Relaxed surfaces of SrNaVNbO6 (I4122)

Miller indices refer to the conventional cell with roughly a = 7.8 Å, c = 15.5 Å. A slab's termination, or an adsorbate's site, needn't be the most stable one. Unless it was free, the lattice is the bulk crystal's, which may come from another functional.

A (001) slab (16 Na, 16 Nb, 96 O, 16 Sr and 16 V atoms, net moment 16 μB), relaxed in r2SCAN with the first 80 atoms held:
160
Lattice="7.7573 0 0 0 15.5797 0 0 0 29.2233" pbc="T T F"
Nb 3.879 3.895 11.639
Nb 3.879 11.685 11.639
V 0 0 11.725
V 3.879 0 11.68
O 1.939 0.178 11.702
O 4.027 1.935 11.665
O 7.609 1.935 11.739
O 1.939 3.644 11.702
O 5.818 4.146 11.702
O 0.148 5.855 11.739
O 3.73 5.855 11.665
O 5.818 7.612 11.702
V 0 7.79 11.725
V 3.879 7.79 11.68
O 1.939 7.968 11.702
O 4.027 9.725 11.665
O 7.609 9.725 11.739
O 1.939 11.434 11.702
O 5.818 11.936 11.702
O 0.148 13.645 11.739
O 3.73 13.645 11.665
O 5.818 15.402 11.702
Nb 0 3.895 11.766
Nb 0 11.685 11.766
O 3.879 0 13.629
O 3.879 7.79 13.629
O 0 0 13.705
Sr 1.888 1.906 13.658
Na 5.899 1.883 13.662
O 0 3.895 13.71
O 3.879 3.895 13.656
Na 1.858 5.907 13.662
Sr 5.87 5.883 13.658
O 0 7.79 13.705
Sr 1.888 9.696 13.658
Na 5.899 9.673 13.662
O 0 11.685 13.71
O 3.879 11.685 13.656
Na 1.858 13.697 13.662
Sr 5.87 13.673 13.658
V 0 0 15.513
V 0 7.79 15.513
Nb 3.879 0 15.573
O 5.845 0.151 15.59
O 0.188 1.947 15.609
O 3.628 1.947 15.609
O 5.845 3.744 15.628
Nb 3.879 3.895 15.645
O 1.912 4.046 15.628
O 4.129 5.842 15.609
O 7.569 5.842 15.609
O 1.912 7.638 15.59
Nb 3.879 7.79 15.573
O 5.845 7.941 15.59
O 0.188 9.737 15.609
O 3.628 9.737 15.609
O 5.845 11.533 15.628
Nb 3.879 11.685 15.645
O 1.912 11.836 15.628
O 4.129 13.632 15.609
O 7.569 13.632 15.609
O 1.912 15.428 15.59
V 0 3.895 15.704
V 0 11.685 15.704
O 0 0 17.508
O 0 3.895 17.513
O 0 7.79 17.508
O 0 11.685 17.513
O 3.879 0 17.562
Sr 1.888 1.988 17.559
Na 5.899 2.012 17.556
O 3.879 3.895 17.589
Na 1.858 5.778 17.556
Sr 5.87 5.801 17.559
O 3.879 7.79 17.562
Sr 1.888 9.778 17.559
Na 5.899 9.802 17.556
O 3.879 11.685 17.589
Na 1.858 13.568 17.556
Sr 5.87 13.591 17.559
O 0.014 1.943 7.512
O 7.743 5.847 7.512
O 0.014 9.733 7.512
O 7.743 13.637 7.512
O 1.945 3.87 7.702
O 5.812 3.92 7.702
O 1.945 11.66 7.702
O 5.812 11.71 7.702
O 1.955 0.014 7.789
O 3.867 1.845 7.777
Nb 0 3.895 7.803
V 3.879 3.895 7.783
O 3.89 5.945 7.777
O 1.955 7.804 7.789
O 5.802 7.776 7.789
O 3.867 9.634 7.777
Nb 0 11.685 7.803
V 3.879 11.685 7.783
O 3.89 13.735 7.777
O 5.802 15.565 7.789
Nb 0 0 7.859
Nb 0 7.79 7.859
V 3.879 0 7.967
V 3.879 7.79 7.967
O 0 0 9.697
O 3.879 0 9.718
Sr 2.042 1.919 9.665
Na 5.671 1.882 9.667
O 0 3.895 9.67
O 3.879 3.895 9.691
Na 2.087 5.908 9.667
Sr 5.716 5.871 9.665
O 0 7.79 9.697
O 3.879 7.79 9.718
Sr 2.042 9.709 9.665
Na 5.671 9.672 9.667
O 0 11.685 9.67
O 3.879 11.685 9.691
Na 2.087 13.698 9.667
Sr 5.716 13.661 9.665
Nb 0 0 19.524
O 1.941 0.267 19.509
O 4.032 1.966 19.526
O 7.6 1.983 19.484
O 1.923 3.677 19.532
O 5.834 4.113 19.532
O 0.157 5.807 19.484
O 3.725 5.824 19.526
O 5.816 7.523 19.509
Nb 0 7.79 19.524
O 1.941 8.057 19.509
O 4.032 9.756 19.526
O 7.6 9.773 19.484
O 1.923 11.467 19.532
O 5.834 11.903 19.532
O 0.157 13.596 19.484
O 3.725 13.614 19.526
O 5.816 15.313 19.509
Nb 3.879 0 19.603
V 3.879 3.895 19.634
Nb 3.879 7.79 19.603
V 3.879 11.685 19.634
V 0 3.895 19.672
V 0 11.685 19.672
Na 5.824 2.031 21.082
Na 1.934 5.759 21.082
Na 5.824 9.821 21.082
Na 1.934 13.549 21.082
O 0 0 21.438
Sr 1.941 1.97 21.355
O 0 3.895 21.403
O 3.879 3.895 21.38
Sr 5.817 5.82 21.355
O 0 7.79 21.438
Sr 1.941 9.76 21.355
O 0 11.685 21.403
O 3.879 11.685 21.38
Sr 5.817 13.61 21.355
O 3.879 0 21.502
O 3.879 7.79 21.502

A (001) slab (16 Na, 16 Nb, 96 O, 16 Sr and 16 V atoms, net moment 16 μB), relaxed in r2SCAN with the first 80 atoms held:
160
Lattice="7.7573 0 0 0 15.5797 0 0 0 29.1636" pbc="T T F"
O 3.879 0 11.584
Sr 1.991 1.906 11.631
Na 5.737 1.883 11.627
O 0 3.895 11.633
O 3.879 3.895 11.579
Na 2.021 5.907 11.627
Sr 5.766 5.883 11.631
O 3.879 7.79 11.584
Sr 1.991 9.696 11.631
Na 5.737 9.673 11.627
O 0 11.685 11.633
O 3.879 11.685 11.579
Na 2.021 13.697 11.627
Sr 5.766 13.673 11.631
O 0 0 11.66
O 0 7.79 11.66
O 4.027 1.935 13.55
Nb 3.879 3.895 13.523
O 3.73 5.855 13.55
O 4.027 9.725 13.55
Nb 3.879 11.685 13.523
O 3.73 13.645 13.55
V 0 0 13.609
V 3.879 0 13.564
O 1.939 0.178 13.587
O 7.609 1.935 13.623
O 1.939 3.644 13.587
O 5.818 4.146 13.587
O 0.148 5.855 13.623
O 5.818 7.612 13.587
V 0 7.79 13.609
V 3.879 7.79 13.564
O 1.939 7.968 13.587
O 7.609 9.725 13.623
O 1.939 11.434 13.587
O 5.818 11.936 13.587
O 0.148 13.645 13.623
O 5.818 15.402 13.587
Nb 0 3.895 13.65
Nb 0 11.685 13.65
O 3.879 0 15.513
Sr 1.888 1.906 15.543
Na 5.899 1.883 15.546
O 3.879 3.895 15.54
Na 1.858 5.907 15.546
Sr 5.87 5.883 15.543
O 3.879 7.79 15.513
Sr 1.888 9.696 15.543
Na 5.899 9.673 15.546
O 3.879 11.685 15.54
Na 1.858 13.697 15.546
Sr 5.87 13.673 15.543
O 0 0 15.59
O 0 3.895 15.594
O 0 7.79 15.59
O 0 11.685 15.594
V 0 0 17.398
V 0 7.79 17.398
Nb 3.879 0 17.457
O 5.845 0.151 17.474
O 0.188 1.947 17.493
O 3.628 1.947 17.493
O 5.845 3.744 17.512
Nb 3.879 3.895 17.53
O 1.912 4.046 17.512
O 4.129 5.842 17.493
O 7.569 5.842 17.493
O 1.912 7.638 17.474
Nb 3.879 7.79 17.457
O 5.845 7.941 17.474
O 0.188 9.737 17.493
O 3.628 9.737 17.493
O 5.845 11.533 17.512
Nb 3.879 11.685 17.53
O 1.912 11.836 17.512
O 4.129 13.632 17.493
O 7.569 13.632 17.493
O 1.912 15.428 17.474
V 0 3.895 17.589
V 0 11.685 17.589
O 0 0 7.729
O 0 3.895 7.69
O 0 7.79 7.729
O 0 11.685 7.69
Sr 2.001 1.86 7.82
O 3.879 3.895 7.784
Sr 5.756 5.93 7.82
Sr 2.001 9.649 7.82
O 3.879 11.685 7.784
Sr 5.756 13.72 7.82
O 3.879 0 7.871
O 3.879 7.79 7.871
Na 5.688 1.895 8.098
Na 2.069 5.895 8.098
Na 5.688 9.684 8.098
Na 2.069 13.685 8.098
V 3.879 3.895 9.522
V 3.879 11.685 9.522
Nb 0 0 9.643
Nb 0 3.895 9.567
Nb 0 7.79 9.643
Nb 0 11.685 9.567
V 3.879 0 9.684
O 5.803 0.154 9.713
O 0.281 1.956 9.665
O 3.667 2.006 9.655
O 5.774 3.719 9.654
O 1.983 4.071 9.654
O 4.091 5.784 9.655
O 7.477 5.834 9.665
O 1.955 7.636 9.713
V 3.879 7.79 9.684
O 5.803 7.944 9.713
O 0.281 9.746 9.665
O 3.667 9.796 9.655
O 5.774 11.509 9.654
O 1.983 11.861 9.654
O 4.091 13.574 9.655
O 7.477 13.624 9.665
O 1.955 15.426 9.713
O 0 3.895 19.449
O 0 11.685 19.449
O 0 0 19.526
O 3.879 0 19.517
Sr 1.891 2.027 19.523
Na 5.89 2.077 19.539
O 3.879 3.895 19.473
Na 1.867 5.713 19.539
Sr 5.866 5.762 19.523
O 0 7.79 19.526
O 3.879 7.79 19.517
Sr 1.891 9.817 19.523
Na 5.89 9.867 19.539
O 3.879 11.685 19.473
Na 1.867 13.503 19.539
Sr 5.866 13.552 19.523
V 0 3.895 21.289
V 3.879 3.895 21.323
V 0 11.685 21.289
V 3.879 11.685 21.323
Nb 0 0 21.363
Nb 3.879 0 21.392
O 3.859 1.927 21.413
O 0.019 1.979 21.429
O 2.003 3.886 21.396
O 5.754 3.904 21.396
O 7.738 5.811 21.429
O 3.898 5.863 21.413
Nb 0 7.79 21.363
Nb 3.879 7.79 21.392
O 3.859 9.717 21.413
O 0.019 9.769 21.429
O 2.003 11.676 21.396
O 5.754 11.694 21.396
O 7.738 13.601 21.429
O 3.898 13.653 21.413
O 1.928 0.014 21.737
O 1.928 7.804 21.737
O 5.83 7.776 21.737
O 5.83 15.566 21.737

A (100) slab (16 Na, 16 Nb, 96 O, 16 Sr and 16 V atoms, net moment 16 μB), relaxed in r2SCAN with the first 75 atoms held:
160
Lattice="7.7573 0 0 0 15.6268 0 0 0 29.3476" pbc="T T F"
O 5.845 1.934 11.695
O 5.791 9.786 11.695
O 1.939 13.673 11.668
O 0 0.05 11.846
V 0 1.858 11.846
Nb 3.879 1.917 11.846
O 0 3.852 11.846
O 3.879 3.906 11.846
Nb 0 5.797 11.846
Nb 3.879 5.924 11.846
O 0 7.814 11.846
O 3.879 7.868 11.846
Nb 0 9.803 11.846
V 3.879 9.862 11.846
O 0 11.747 11.846
O 3.879 11.67 11.846
V 0 13.696 11.846
V 3.879 13.651 11.846
O 3.879 15.6 11.846
O 1.912 1.934 11.997
O 1.967 9.786 11.997
O 5.818 13.673 12.024
O 5.818 5.86 12.097
Na 1.858 0.006 13.729
Na 2.021 11.714 13.729
Sr 5.87 0.003 13.752
O 4.129 1.953 13.793
O 7.569 1.953 13.793
Sr 5.87 3.904 13.834
O 0.148 5.823 13.806
O 3.73 5.897 13.806
Sr 5.766 7.816 13.834
O 4.067 9.767 13.793
O 7.507 9.767 13.793
Sr 5.766 11.717 13.752
O 3.73 13.637 13.781
O 0.148 13.71 13.781
Na 1.858 3.901 13.858
Na 2.021 7.82 13.858
O 5.818 13.673 15.49
O 1.912 1.972 15.59
O 5.818 5.86 15.563
O 1.967 9.748 15.59
O 3.879 0 15.741
O 0 0.054 15.741
V 0 2.049 15.741
Nb 3.879 1.99 15.741
O 0 3.857 15.741
O 3.879 3.933 15.741
V 0 5.838 15.741
V 3.879 5.882 15.741
O 0 7.787 15.741
O 3.879 7.863 15.741
Nb 0 9.731 15.741
V 3.879 9.671 15.741
O 0 11.72 15.741
O 3.879 11.666 15.741
Nb 3.879 13.61 15.741
Nb 0 13.737 15.741
O 5.845 1.972 15.892
O 1.939 5.86 15.919
O 5.791 9.748 15.892
O 1.939 13.673 15.992
Sr 1.888 3.904 17.647
Na 5.899 3.901 17.624
Sr 1.991 7.816 17.647
Na 5.737 7.82 17.624
O 0.188 1.953 17.688
O 3.628 1.953 17.688
O 7.609 5.823 17.676
O 4.027 5.897 17.676
O 0.25 9.767 17.688
O 3.69 9.767 17.688
O 4.027 13.637 17.701
O 7.609 13.71 17.701
O 5.818 13.673 7.41
O 0.032 11.73 7.67
O 3.846 15.617 7.67
O 1.91 1.953 7.829
O 5.818 5.86 7.775
O 1.969 9.767 7.829
O 0.018 0.007 7.896
Nb 3.811 1.947 7.949
O 3.9 3.872 7.879
O 7.736 7.848 7.879
Nb 0.068 9.773 7.949
O 3.86 11.713 7.896
O 5.857 1.894 8.03
O 7.733 3.802 7.982
V 3.952 5.843 7.983
O 1.939 5.86 8.012
V 7.684 5.877 7.983
O 3.903 7.918 7.982
O 5.779 9.826 8.03
Nb 3.958 13.603 7.973
O 1.939 13.673 7.992
Nb 7.678 13.744 7.973
V 7.648 2.067 8.149
V 3.988 9.653 8.149
Na 5.809 4.011 9.678
Na 5.827 7.709 9.678
O 3.683 1.872 9.82
Sr 1.905 3.96 9.753
Sr 1.974 7.76 9.753
O 0.195 9.848 9.82
O 7.555 13.629 9.798
O 4.081 13.718 9.798
O 0.172 1.92 9.896
O 4.032 5.863 9.866
O 7.604 5.857 9.866
O 3.707 9.8 9.896
Sr 1.995 11.739 9.874
Sr 1.883 15.608 9.874
Na 5.863 0.064 10.021
Na 5.773 11.656 10.021
O 1.939 5.86 11.561
Sr 1.905 0.02 17.707
Na 5.878 0.054 17.706
Sr 1.973 11.7 17.707
Na 5.758 11.667 17.706
O 5.812 1.955 19.409
O 5.824 9.765 19.409
O 1.939 5.86 19.477
O 1.939 13.673 19.468
V 7.723 1.91 19.639
O 0.022 3.842 19.615
O 3.857 7.878 19.615
V 3.913 9.81 19.639
O 3.905 11.755 19.557
O 7.749 11.788 19.61
O 3.887 15.559 19.61
O 7.731 15.592 19.557
Nb 3.862 1.889 19.743
O 3.827 3.906 19.738
Nb 7.752 5.816 19.69
Nb 3.884 5.904 19.69
O 5.818 5.86 19.678
O 0.052 7.814 19.738
Nb 0.017 9.831 19.743
V 3.897 13.594 19.664
O 5.818 13.673 19.689
V 7.739 13.753 19.664
O 1.914 1.883 19.808
O 1.965 9.837 19.808
Na 1.973 11.903 21.174
Na 1.906 15.444 21.174
Na 1.803 3.817 21.297
Na 2.075 7.903 21.297
Sr 5.795 11.757 21.34
Sr 5.841 15.59 21.34
O 7.503 1.891 21.398
Sr 5.841 3.854 21.436
Sr 5.795 7.866 21.436
O 4.133 9.83 21.398
O 3.884 13.628 21.421
O 7.751 13.719 21.421
O 4.217 1.879 21.612
O 7.643 5.728 21.594
O 3.993 5.992 21.594
O 7.418 9.841 21.612

A (102) slab (16 Na, 16 Nb, 96 O, 16 Sr and 16 V atoms, net moment 16 μB), relaxed in r2SCAN with the first 64 atoms held:
160
Lattice="7.7573 0 0 0 22.0664 0 0 0 26.5099" pbc="T T F"
O 5.818 7.11 11.698
O 5.818 18.092 11.75
O 5.791 1.537 11.782
Nb 3.879 6.888 11.831
Na 1.858 9.741 11.835
Sr 5.87 9.722 11.849
V 0 12.382 11.808
O 5.845 12.543 11.755
Sr 1.888 15.235 11.845
Na 5.899 15.249 11.826
Nb 0 1.442 11.901
V 3.879 1.484 11.943
Sr 1.991 4.144 11.903
Na 5.737 4.125 11.917
Nb 0 6.978 11.921
Nb 3.879 12.424 11.85
V 0 17.951 11.86
V 3.879 17.982 11.892
Na 2.021 20.684 11.926
Sr 5.766 20.698 11.907
O 1.967 1.323 11.996
O 1.912 12.33 11.97
O 1.939 17.841 12.002
O 1.939 6.756 12.054
O 3.879 2.765 13.22
O 4.027 5.523 13.238
O 0 13.795 13.217
O 7.609 16.574 13.22
O 0 19.331 13.236
O 4.067 0.042 13.255
O 7.507 0.042 13.255
O 0 2.819 13.274
O 7.609 5.575 13.29
O 3.879 8.317 13.255
O 0 8.355 13.293
O 4.129 11.075 13.255
O 7.569 11.075 13.255
O 3.879 13.833 13.255
O 4.027 16.626 13.272
O 3.879 19.385 13.29
O 1.939 4.309 14.508
O 1.912 9.82 14.54
O 1.939 15.394 14.456
O 1.967 20.827 14.513
Na 2.021 1.466 14.584
Sr 5.766 1.452 14.603
V 0 4.199 14.65
V 3.879 4.167 14.618
Nb 0 15.172 14.589
Sr 1.991 18.006 14.607
Na 5.737 18.025 14.593
Nb 0 20.707 14.609
V 3.879 20.665 14.567
Sr 1.888 6.915 14.665
Na 5.899 6.901 14.684
Nb 3.879 9.725 14.66
V 0 9.767 14.702
Na 1.858 12.408 14.675
Sr 5.87 12.427 14.661
Nb 3.879 15.261 14.679
O 5.791 20.613 14.728
O 5.818 4.058 14.76
O 5.845 9.606 14.755
O 5.818 15.039 14.812
O 0.145 2.575 7.741
O 0.437 10.436 7.826
O 4.069 0.321 7.854
O 0.048 5.643 7.885
O 3.241 10.431 7.995
O 7.712 19.095 8.018
O 3.902 19.289 7.984
O 2.309 4.179 8.677
O 1.931 14.978 8.678
Nb 7.715 4.014 8.77
O 5.679 4.111 8.843
O 5.81 15.102 8.843
O 1.877 21.033 8.841
O 5.778 9.255 8.91
Nb 3.907 20.92 8.875
Sr 1.824 12.212 9.01
Sr 1.961 1.406 9.11
Sr 6.042 6.713 9.086
Nb 3.834 15.158 9.097
Sr 5.692 18.117 9.072
Na 2.064 18.25 9.139
Na 1.729 6.662 9.16
V 4.026 9.635 9.206
V 7.546 9.739 9.173
V 0.001 15.212 9.221
Nb 0.073 20.493 9.167
Na 5.782 1.286 9.286
V 3.906 4.08 9.311
O 5.872 20.679 9.31
Na 5.937 12.638 9.433
O 3.775 13.527 10.124
O 0.067 16.641 10.244
O 7.742 0.254 10.298
O 3.555 8.173 10.257
O 0.195 8.283 10.271
O 0.137 13.672 10.267
O 3.793 16.564 10.285
O 3.762 2.765 10.444
O 3.94 5.529 10.408
O 0.013 10.976 10.418
O 0.304 2.966 10.455
O 7.748 5.608 10.531
O 3.836 0.07 10.573
O 3.893 10.851 10.578
O 3.764 19.222 10.648
O 0.268 19.482 10.669
O 3.854 0.175 15.819
O 3.743 3.04 15.834
O 3.866 5.794 15.822
O 0.336 2.848 15.918
O 3.882 11.358 15.852
O 7.706 16.483 15.925
O 3.959 16.629 15.899
O 0.223 19.262 15.913
O 3.716 19.549 15.859
O 7.745 0.02 16.023
O 7.744 5.719 15.988
O 7.703 11.15 16.129
O 0.147 8.514 16.218
O 0.357 13.79 16.213
O 3.793 8.717 16.322
O 3.558 13.964 16.331
Na 5.894 9.486 17.049
O 5.909 1.672 17.185
V 7.587 12.476 17.233
O 2.049 17.906 17.226
Nb 0.163 1.653 17.292
V 7.66 6.837 17.259
O 5.85 7.233 17.311
V 4.021 12.494 17.267
Nb 3.844 6.793 17.356
Sr 1.874 9.827 17.447
O 5.72 18.01 17.351
O 1.964 7.254 17.475
O 5.852 12.756 17.486
Sr 5.846 15.525 17.541
Sr 2.099 20.589 17.502
O 1.923 1.005 17.596
Nb 3.989 1.194 17.596
Na 1.862 15.574 17.644
Nb 7.682 18.097 17.594
V 3.786 17.86 17.744
Sr 5.794 3.982 18.322
O 3.383 11.597 18.49
O 0.69 12.038 18.539
O 3.861 16.413 18.59
O 7.742 16.523 18.57
O 3.858 2.707 18.677
O 3.973 5.693 18.748
O 7.73 5.993 18.661
O 0.093 19.533 18.684
O 4.2 21.868 18.668
O 0.082 2.761 18.761
O 3.728 19.08 18.835
Na 5.67 20.214 18.876
Na 2.049 3.993 18.983
